Relaxed point defects in SCa2As2Be2 (R-3m)

Each is one defect in a periodic cell, named by the atoms that it adds and removes. Nearby atoms may have rearranged, and its site needn't be the most stable one. Unless it was free, the lattice is the bulk crystal's, which may come from another functional.

One S vacancy (As18Be18Ca18S8), relaxed in r2SCAN+rVV10:
62
Lattice="5.8534 10.1383 0 -17.5601 -10.1383 0 3.9022 4.5059 10.0758" pbc="T T T"
S -9.76 -3.372 0
S -7.813 0 0
S -3.893 0 0
S -5.853 3.379 0.002
S -1.947 3.372 0
S 1.946 3.371 0
S 3.907 6.767 0
Ca -11.707 -4.504 1.664
Ca -9.771 -1.117 1.658
Ca -5.854 -1.126 1.663
Ca 0 2.233 1.657
Ca -7.806 2.252 1.664
Ca -3.901 2.252 1.665
Ca -1.952 5.633 1.663
Ca 1.951 5.632 1.662
Ca 3.92 9.022 1.657
As 0 4.5 3.547
As 1.956 7.888 3.547
As -13.658 -5.632 3.554
As -11.706 -2.253 3.556
As -7.81 -2.25 3.553
As -9.755 1.126 3.556
As -5.854 1.126 3.555
As -1.951 1.126 3.556
As -3.902 4.507 3.555
Be -9.757 -3.379 4.207
Be -7.806 0.001 4.207
Be -3.901 0 4.202
Be -5.853 3.379 4.199
Be -1.95 3.378 4.202
Be 1.95 3.378 4.198
Be 0.001 6.758 4.202
Be 3.903 6.76 4.198
Be 5.853 10.138 4.2
Be -13.658 -5.632 5.876
Be -11.707 -2.254 5.877
Be -7.805 -2.252 5.874
Be -9.755 1.128 5.877
Be -5.854 1.128 5.874
Be -1.951 1.127 5.877
Be -3.904 4.506 5.874
Be 0.001 4.505 5.868
Be 1.952 7.885 5.868
As -9.76 -3.382 6.529
As -7.804 0.006 6.529
As -3.903 -0.001 6.521
As -5.854 3.38 6.52
As -1.951 3.38 6.521
As 1.951 3.38 6.52
As 0.005 6.756 6.522
As 3.902 6.759 6.52
As 5.854 10.138 6.522
Ca -11.724 -4.516 8.419
Ca -9.756 -1.126 8.414
Ca -5.853 -1.127 8.413
Ca -7.805 2.273 8.419
Ca -3.904 2.254 8.411
Ca 0.001 2.254 8.411
Ca -1.95 5.632 8.413
Ca 1.967 5.623 8.418
Ca 3.902 9.01 8.411
S -1.952 1.127 10.074
